Relaxed structures: amorphous Ta54Al32Si9Hf5 oxide

A learned potential made each cell by melting and quenching, and DFT then relaxed it at 0 K.

A cell of the glass, with its volume free (Al10Hf2O70Si3Ta18), relaxed in r2SCAN+rVV10:
103
Lattice="11.0126 0 0 0 11.0126 0 0 0 11.0126" pbc="T T T"
O 8.831 7.156 0.025
Ta 10.044 2.83 0.164
O 3.532 1.779 0.352
O 0.845 2.245 0.369
O 6.628 8.371 0.412
Ta 10.769 9.88 0.415
O 1.519 10.829 0.371
O 8.445 2.033 0.599
O 2.914 5.108 0.554
Al 5.49 9.705 0.613
Ta 3.947 3.538 0.927
O 6.417 0.098 1.104
O 5.921 3.188 1.128
O 7.148 5.884 1.068
O 0.239 6.464 1.505
O 9.33 9.18 1.599
Ta 6.976 1.636 1.935
Ta 7.844 7.649 1.889
O 4.549 9.204 2.007
O 10.806 0.076 2.085
Ta 1.334 1.46 2.06
O 1.828 8.533 2.13
O 10.602 2.784 2.324
O 2.858 0.382 2.435
O 2.491 3.1 2.377
O 4.553 4.478 2.606
Hf 6.517 4.846 2.638
Si 1.21 7.119 2.6
O 7.877 3.373 2.895
O 2.282 5.973 2.988
O 8.92 6.639 3.015
O 6.098 6.929 2.989
Al 9.235 10.374 3.007
O 8.468 0.956 3.058
Ta 3.187 9.688 3.158
O 5.854 1.684 3.45
O 7.711 9.098 3.363
Ta 9.49 2.83 3.834
Ta 3.076 4.584 3.947
O 1.129 1.403 4.044
O 0.403 7.339 4.05
Al 4.845 7.172 4.28
O 1.536 9.934 4.343
O 3.276 8.097 4.388
O 9.711 4.552 4.504
O 6.674 4.946 4.647
Al 9.841 6.371 4.576
O 9.936 10.104 4.604
O 4.375 10.586 4.58
Al 4.852 1.297 4.786
O 3.7 2.624 4.851
O 4.163 5.686 4.931
Si 7.407 8.723 4.944
O 1.611 4.111 5.049
O 10.041 1.7 5.22
Al 1.999 2.42 5.202
Al 1.55 8.26 5.204
O 5.846 8.21 5.256
O 8.485 7.575 5.426
Ta 0.269 0.033 5.454
O 7.203 10.042 5.808
Al 5.394 9.954 5.983
O 10.523 6.457 6.269
O 5.508 0.792 6.43
Ta 7.006 4.357 6.353
O 1.617 1.357 6.491
O 7.428 2.515 6.496
O 1.077 9.464 6.557
O 1.992 7.249 6.674
O 8.3 5.385 7.091
O 4.202 9.34 7.151
O 10.562 0.451 7.415
O 5.55 4.506 7.442
Ta 9.026 7.261 7.413
Si 6.692 1.37 7.476
O 0.436 3.744 7.465
Hf 0.923 5.678 7.63
O 9.406 9.035 7.713
Ta 2.569 8.834 7.809
O 7.731 0.341 8.089
Ta 0.605 2.015 8.084
O 2.863 5.113 8.063
Al 9.268 10.656 8.336
O 7.486 7.361 8.583
O 5.952 2.089 8.707
O 10.262 6.546 8.715
O 2.031 10.33 8.83
Al 5.762 3.752 9.046
O 2.164 1.878 9.086
O 2.82 7.641 9.222
O 10.197 2.267 9.376
O 7.051 4.771 9.682
O 1.178 5.7 9.773
Ta 3.228 5.768 9.753
O 4.356 4.011 10.035
O 5.016 6.585 10.019
O 9.831 10.62 10.055
Ta 2.879 0.379 10.196
Ta 6.874 6.549 10.184
O 4.369 10.298 10.385
Ta 10.614 6.451 10.728
O 0.312 8.301 10.652
O 9.889 4.655 11.01

A cell of the glass, with its volume free (Al11HfO67Si3Ta17), relaxed in r2SCAN+rVV10:
99
Lattice="10.8704 0 0 0 10.8704 0 0 0 10.8704" pbc="T T T"
O 8.307 0.493 0.055
Al 8.411 3.95 0.133
O 7.502 7.705 0.173
Al 3.243 2.471 0.328
O 10.388 7.563 0.316
O 10.084 3.365 0.535
O 5.562 6.061 0.458
O 5.535 0.513 0.816
O 7.174 2.896 0.832
O 5.085 8.744 1.027
Al 8.93 7.045 1.053
O 8.497 5.326 1.339
Ta 3.654 10.004 1.344
Ta 7.282 1.1 1.424
O 4.169 3.445 1.359
O 0.958 5.397 1.409
O 2.816 1.073 1.453
Al 4.921 4.894 1.624
Ta 6.208 7.407 1.638
Ta 2.192 6.733 1.662
O 2.341 8.703 1.688
Al 0.144 3.956 1.937
O 1.238 2.833 2.619
O 3.791 6.061 2.569
O 8.028 7.343 2.583
O 7.298 10.186 2.675
O 6.182 5.479 2.794
Si 2.196 1.606 2.883
O 8.425 1.657 2.888
O 9.902 4.449 3.201
O 4.469 10.467 3.155
O 10.114 8.747 3.318
Ta 8.271 5.268 3.414
O 1.422 0.335 3.53
O 1.296 6.892 3.492
O 5.512 8.01 3.466
Al 8.672 9.639 3.683
O 3.436 2.09 3.846
Ta 5.888 10.011 4.26
O 7.686 3.713 4.359
Ta 4.967 6.306 4.407
Ta 0.034 7.646 4.603
O 9.44 0.001 4.725
O 9.247 6.436 4.683
Ta 8.345 1.924 4.813
O 4.408 4.52 4.844
O 6.756 0.793 4.863
O 7.536 8.913 4.867
O 10.36 2.108 5.038
O 6.696 6.298 5.15
Ta 0.48 0.277 5.213
O 1.279 9.149 5.232
Ta 3.24 3.121 5.406
O 3.798 7.24 5.522
O 1.775 4.26 5.684
O 1.722 1.723 5.774
O 5.096 9.627 5.927
Al 0.464 3.104 6.136
Ta 8.095 7.48 6.109
O 1.076 6.781 6.219
Al 2.342 8.041 6.196
O 9.747 8.292 6.212
O 10.192 4.486 6.55
O 8.47 2.526 6.677
O 4.205 2.604 6.941
O 0.331 10.823 7.074
O 8.145 5.943 7.357
O 6.811 8.101 7.396
O 3.052 8.718 7.62
O 6.658 3.842 7.713
Ta 0.874 5.452 7.676
Ta 4.921 8.766 7.669
Ta 8.635 4.11 7.811
O 0.984 3.214 7.896
O 2.653 5.484 8.159
O 8.901 10.852 8.287
Ta 5.207 2.998 8.499
Si 10.484 10.697 8.516
O 0.546 6.929 8.792
O 5.061 7.085 8.777
O 5.481 10.007 8.841
O 10.308 4.695 9.008
O 8.921 7.753 8.991
O 6.353 1.487 9.114
Hf 7.19 6.82 9.166
Al 8.07 1.112 9.263
O 8.841 2.728 9.318
O 0.084 9.399 9.328
O 0.14 1.076 9.449
Al 3.807 5.974 9.419
O 4.639 4.432 9.493
Si 10.405 7.91 9.588
O 4.028 1.883 9.739
Ta 0.211 2.931 9.679
O 7.838 5.012 9.676
Al 4.998 0.409 9.961
O 3.525 10.306 10.431
O 1.76 3.186 10.621
O 2.957 6.535 10.835

A cell of the glass, with its volume free (Al10Hf2O70Si3Ta18), relaxed in r2SCAN+rVV10:
103
Lattice="11.1818 0 0 0 11.1818 0 0 0 11.1818" pbc="T T T"
O 8.885 7.522 0.007
O 7.019 9.582 0.132
Al 4.795 7.399 0.189
O 1.336 9.375 0.18
Hf 6.072 3.988 0.346
Ta 10.407 9.001 0.683
O 9.983 5.287 0.85
O 4.194 9.08 0.824
Ta 3.099 2.214 0.903
O 4.883 2.554 1.124
O 1.733 0.749 1.247
O 1.977 5.468 1.281
Ta 2.794 10.145 1.315
O 11.147 2.708 1.371
O 10.472 10.84 1.422
O 6.041 7.378 1.612
Al 7.078 8.887 1.784
Al 0.192 1.092 1.942
O 8.856 9.206 2.007
O 0.006 8.001 2.061
O 6.814 4.661 2.167
Ta 10.265 4.066 2.268
O 3.845 0.297 2.48
O 8.872 2.714 2.587
O 2.72 3.016 2.612
O 4.302 5.369 2.607
O 2.018 9.433 2.88
Ta 2.393 4.9 2.974
O 6.3 9.717 3.057
Al 9.587 10.577 3.057
Ta 5.852 6.203 3.224
O 0.517 4.461 3.402
O 5.836 2.473 3.46
O 10.89 0.81 3.613
Ta 7.499 3.408 3.685
O 7.647 7.189 3.749
O 9.072 4.797 3.823
O 2.12 6.783 3.757
Ta 0.735 8.226 3.823
O 8.236 0.098 3.914
Ta 4.52 1.258 3.922
O 10.586 6.913 4.324
O 10.608 9.618 4.291
Si 6.91 10.424 4.356
O 4.809 7.049 4.555
O 6.548 4.98 4.688
O 5.634 0.16 4.923
O 3.167 4.87 4.898
Ta 8.887 6.439 4.889
O 3.259 1.93 5.084
Hf 11.089 0.136 5.544
O 7.677 2.868 5.459
Ta 3.131 6.89 5.528
O 7.347 9.471 5.546
O 1.673 8.309 5.609
Al 3.346 3.467 5.95
O 1.648 10.855 6.323
O 11.096 1.84 6.497
O 4.993 3.44 6.518
O 8.391 5.349 6.508
O 9.175 7.688 6.495
O 3.914 8.308 6.638
Ta 6.7 4.155 6.654
Al 8.528 9.304 6.738
O 1.898 3.594 6.919
O 10.952 5.844 7.01
O 9.901 10.436 7.008
O 2.591 6.035 7.113
Ta 2.576 9.452 7.304
Al 9.354 6.293 7.729
O 5.979 5.578 7.846
Ta 1.057 1.956 7.999
Ta 1.116 5.064 7.971
O 7.473 3.2 8.083
O 2.962 1.759 8.249
O 7.768 9.631 8.291
O 3.731 10.473 8.337
O 1.576 8.584 8.593
O 7.967 7.05 8.687
Al 10.007 10.905 8.784
O 0.416 0.452 8.925
O 0.405 3.433 8.896
O 6.157 0.38 8.986
O 8.884 0.967 9.182
Si 6.632 6.19 9.18
Ta 4.355 0.957 9.261
O 9.947 5.674 9.312
Ta 7.3 1.886 9.426
O 1.656 5.796 9.616
O 5.282 2.608 9.703
Ta 7.785 8.723 9.877
O 5.995 7.536 9.957
O 9.703 9.601 10.014
O 7.141 5.116 10.238
Al 1.639 7.852 10.199
Si 9.971 6.301 10.768
O 3.137 7.241 10.784
O 0.023 7.397 10.787
O 3.644 0.525 10.945
O 2.68 3.513 10.877
Al 2.871 5.387 10.915
O 7.505 2.555 11.135
O 4.674 5.453 11.142

A cell of the glass, with its volume free (Al11HfO67Si3Ta17), relaxed in r2SCAN+rVV10:
99
Lattice="10.9007 0 0 0 10.9007 0 0 0 10.9007" pbc="T T T"
O 9.451 4.259 0.06
O 4.887 10.283 0.116
O 4.969 4.668 0.256
O 7.123 2.667 0.364
Ta 1.528 7.336 0.392
Ta 6.327 0.855 0.516
O 5.581 7.559 0.519
O 9.1 7.615 0.476
O 4.713 2.03 0.983
Ta 4.399 6.233 1.018
O 2.636 9.177 1.004
Ta 8.858 2.876 1.141
Si 0.512 1.516 1.226
O 1.821 2.431 1.243
O 8.235 0.861 1.484
O 0.669 0.023 1.769
O 2.592 6.569 1.978
O 0.384 7.818 1.955
Al 3.312 2.209 2.084
Al 9.231 7.438 2.271
O 6.218 10.685 2.268
O 10.404 2.22 2.364
Al 2.048 10.144 2.43
O 8.477 3.936 2.576
O 3.421 0.452 2.693
O 8.868 9.108 2.853
O 4.931 5.866 2.979
O 3.533 3.571 3.149
Ta 8.115 10.726 3.115
O 7.829 6.625 3.151
O 10.205 6.234 3.328
O 6.145 2.023 3.595
Ta 1.257 7.015 3.556
O 1.847 9.031 3.749
Ta 5.019 0.195 3.889
O 1.581 5.147 3.964
Al 6.374 6.179 3.974
Al 10.701 1.985 4.17
Ta 9.022 4.937 4.212
O 9.285 0.789 4.323
Ta 3.451 5.085 4.29
O 3.108 7.09 4.403
O 4.527 9.449 4.454
O 1.335 1.405 4.619
O 10.216 3.615 4.637
O 7.056 4.629 4.572
O 6.988 10.734 4.704
O 4.19 1.355 5.12
Al 2.995 8.797 5.149
Ta 6.137 2.915 5.201
O 0.647 7.376 5.396
O 4.73 4.132 5.473
O 5.707 6.712 5.514
O 7.992 2.7 5.758
Al 2.523 1.173 5.88
O 9.167 5.941 5.907
Ta 8.186 0.819 6.215
O 2.593 10.265 6.184
O 2.928 5.512 6.284
O 6.172 1.521 6.667
O 10 1.031 6.785
O 2.4 2.783 6.808
O 3.54 8.159 6.822
Ta 10.573 6.743 6.851
Ta 4.596 6.564 7.001
O 7.928 10.019 7.077
O 10.225 8.341 7.649
Al 3.596 9.803 7.657
O 0.847 5.493 7.778
O 3.603 0.752 7.92
Ta 2.59 4.268 7.869
Al 5.366 0.907 8.085
O 5.438 10.035 8.096
O 4.311 5.059 8.214
O 8.075 1.069 8.389
O 5.523 7.295 8.43
O 1.012 1.104 8.517
O 9.802 3.202 8.564
Ta 10.121 1.335 8.702
Si 8.044 10.272 8.718
O 9.614 6.283 8.865
Al 2.567 1.553 9.124
O 7.782 8.58 9.102
O 3.541 3.012 9.272
O 3.399 9.156 9.348
O 9.605 10.256 9.319
O 1.345 3.767 9.35
Ta 10.614 4.693 9.486
O 5.676 1.679 9.62
Ta 9.636 8.106 9.648
Hf 5.78 8.756 9.724
O 0.566 8.46 10.089
O 7.13 10.51 10.172
Al 4.879 3.089 10.41
O 2.572 0.55 10.538
O 3.164 6.693 10.503
Si 3.298 10.06 10.696
O 10.367 1.731 10.843
O 0.585 5.817 10.845

A cell of the glass, with its volume free (Al10Hf2O70Si3Ta18), relaxed in r2SCAN+rVV10:
103
Lattice="11.1489 0 0 0 11.1489 0 0 0 11.1489" pbc="T T T"
O 4.478 6.727 0.112
O 1.575 2.638 0.475
O 5.58 2.322 0.638
O 10.6 8.635 0.597
Ta 8.646 8.674 0.724
O 1.852 7.983 0.838
Ta 3.77 2.238 0.94
O 7.776 5.159 1.004
O 1.076 5.318 0.959
Al 0.908 9.579 1.008
O 0.888 0.237 1.082
Al 6.79 3.594 1.102
O 8.285 10.361 1.183
O 9.756 1.335 1.267
O 4.992 9.167 1.339
O 3.672 0.491 1.639
Hf 3.781 7.589 1.688
O 5.623 4.723 1.98
O 7.851 7.582 1.978
Al 8.153 0.748 2.119
O 7.89 2.672 2.166
Al 7.003 6.07 2.378
O 6.429 0.485 2.455
O 3.57 3.184 2.594
O 3.114 5.757 2.596
Ta 4.994 10.538 2.601
Ta 10.885 0.697 2.795
O 0.529 9.72 2.798
Si 4.26 4.613 2.897
O 10.35 4.761 2.877
Ta 0.991 5.103 2.997
O 5.475 7.005 3.103
O 3.157 8.945 3.259
O 9.29 0.041 3.393
O 10.5 2.384 3.709
Ta 8.783 3.578 3.731
O 7.679 5.073 3.695
O 1.24 0.595 4.011
O 5.861 9.534 4.058
O 3.872 0.078 4.165
O 1.442 3.77 4.211
Ta 1.837 9.924 4.239
O 0.939 6.433 4.286
O 4.688 4.712 4.429
O 8.021 2.226 4.769
Ta 5.715 7.827 4.816
O 7.387 7.33 5.25
O 0.91 8.664 5.337
O 9.614 4.162 5.517
Ta 0.135 3.236 5.603
Si 0.701 7.115 5.781
O 5.702 2.844 5.929
Ta 4.377 11.008 5.927
O 6.18 0.244 6.099
Al 7.052 1.764 6.103
O 4.673 6.645 6.077
O 2.302 10.612 6.08
Ta 5.089 4.506 6.24
O 10.329 6.779 6.241
O 4.439 9.035 6.162
O 0.168 1.565 6.395
O 3.668 1.447 6.676
O 6.841 5.191 6.742
Ta 8.521 6.202 6.755
O 0.771 4.304 6.931
O 1.894 6.686 6.868
O 3.377 4.012 6.981
Al 1.088 0.275 7.102
Ta 3.83 7.695 7.588
O 7.607 2.157 7.737
O 8.034 7.682 7.698
Al 2.067 5.033 7.941
O 0.261 10.118 7.891
Ta 3.566 2.259 8.371
O 8.966 5.298 8.389
O 2.637 8.919 8.375
O 1.977 0.918 8.494
O 3.717 5.987 8.587
O 5.322 8.16 8.551
O 5.106 3.538 8.712
O 5.176 1.038 8.782
Si 1.144 9.298 8.917
O 2.203 3.511 9.08
Al 6.953 7.819 9.051
Ta 6.607 2.133 9.272
O 0.436 7.927 9.361
O 1.289 5.611 9.694
O 6.812 6.197 9.729
O 10.843 1.375 9.808
Hf 4.99 5.279 10.046
O 3.332 1.521 10.303
Ta 8.515 5.125 10.277
O 7.79 8.697 10.252
O 1.404 10.116 10.344
Ta 1.365 1.017 10.449
O 7.874 1.326 10.398
O 6.844 3.839 10.383
O 9.515 3.607 10.566
Al 9.49 1.875 10.78
Al 1.883 4.219 10.76
O 9.751 6.463 10.934
Ta 0.471 6.875 10.929
O 3.654 4.154 11.147

A cell of the glass, with its volume free (Al10Hf2O70Si3Ta18), relaxed in r2SCAN+rVV10:
103
Lattice="11.2387 0 0 0 11.2387 0 0 0 11.2387" pbc="T T T"
O 5.091 10.524 0.012
O 10.964 6.72 0.214
Ta 9.24 9.778 0.155
O 4.644 3.064 0.268
O 1.681 8.395 0.349
O 1.386 0.715 0.387
O 2.402 5.533 0.397
Al 0.541 2.372 0.726
Ta 5.308 1.146 0.772
O 7.032 2.303 0.796
Hf 4.231 8.643 0.882
O 9.044 0.35 1.145
Ta 9.46 5.735 1.101
Ta 8.77 2.278 1.294
Ta 1.425 6.83 1.381
O 1.999 3.066 1.476
O 7.88 9.462 1.484
O 10.49 9.277 1.608
O 3.759 1.04 1.75
O 5.728 7.95 1.789
Al 2.327 0.092 1.941
O 8.901 4.133 1.978
O 8.428 6.911 1.971
O 3.165 7.251 2.144
O 6.269 0.296 2.244
O 11.165 5.436 2.207
O 10.819 2.367 2.281
O 3.061 9.757 2.351
Al 7.043 7.61 2.836
Ta 7.848 10.808 2.865
O 1.021 0.132 3.079
O 1.007 7.79 3.054
O 8.314 1.668 3.189
Al 10.914 1.09 3.479
Al 2.675 8.401 3.519
Ta 11.043 9.318 3.485
Hf 10.51 4.095 3.685
O 9.804 10.959 3.705
O 7.337 9.079 3.793
O 6.785 6.435 4.145
O 9.934 8.382 4.431
O 8.897 4.71 4.527
O 10.382 2.208 4.744
O 3.414 7.456 4.841
O 1.55 9.473 4.763
O 7.435 11.178 4.939
O 4.861 1.369 5.029
O 5.358 4.209 5.037
O 0.59 4.586 4.99
Ta 7.091 4.921 5.174
Ta 8.583 1.509 5.264
Al 6.957 9.473 5.451
O 5.22 9.741 5.543
Al 4.389 2.929 5.671
O 2.694 3.208 5.697
O 7.555 2.884 5.81
Si 1.484 4.084 6.236
Si 1.74 9.924 6.328
Ta 4.754 0.085 6.369
Ta 3.092 7.027 6.592
O 2.914 11.01 6.587
O 9.354 0.639 6.706
O 7.441 8.593 6.846
O 2.066 5.491 6.886
O 0.413 10.544 6.946
O 7.207 5.433 6.953
O 2.18 8.558 7.121
O 4.695 2.407 7.384
O 0.572 3.286 7.351
O 4.579 6.945 7.648
O 5.825 11.225 7.881
O 9.397 9.601 8.141
O 9.073 6.802 8.244
Ta 10.374 11.185 8.23
O 9.212 3.912 8.426
Ta 7.808 5.102 8.735
Ta 7.888 8.516 8.66
O 0.797 1.114 8.96
O 9.673 1.54 8.986
Ta 10.925 3.053 9.013
O 0.555 7.942 9.097
O 6.003 9.018 9.083
Ta 4.877 2.774 9.195
O 6.411 3.926 9.224
O 0.017 5.056 9.237
Al 5.211 7.445 9.207
O 6.84 6.764 9.318
O 3.586 4.14 9.376
Ta 10.51 6.704 9.523
Al 6.076 10.738 9.627
O 2.319 10.347 9.746
Si 1.976 0.658 10.012
O 3.282 1.602 9.952
O 7.837 10.305 10.031
O 5.865 1.267 10.053
Al 1.07 9.225 10.167
O 10.811 10.282 10.204
O 1.156 3.153 10.397
O 9.125 8.128 10.397
O 4.142 7.577 10.509
O 8.835 5.439 10.571
O 10.127 2.719 11.176
Ta 2.872 3.776 11.207
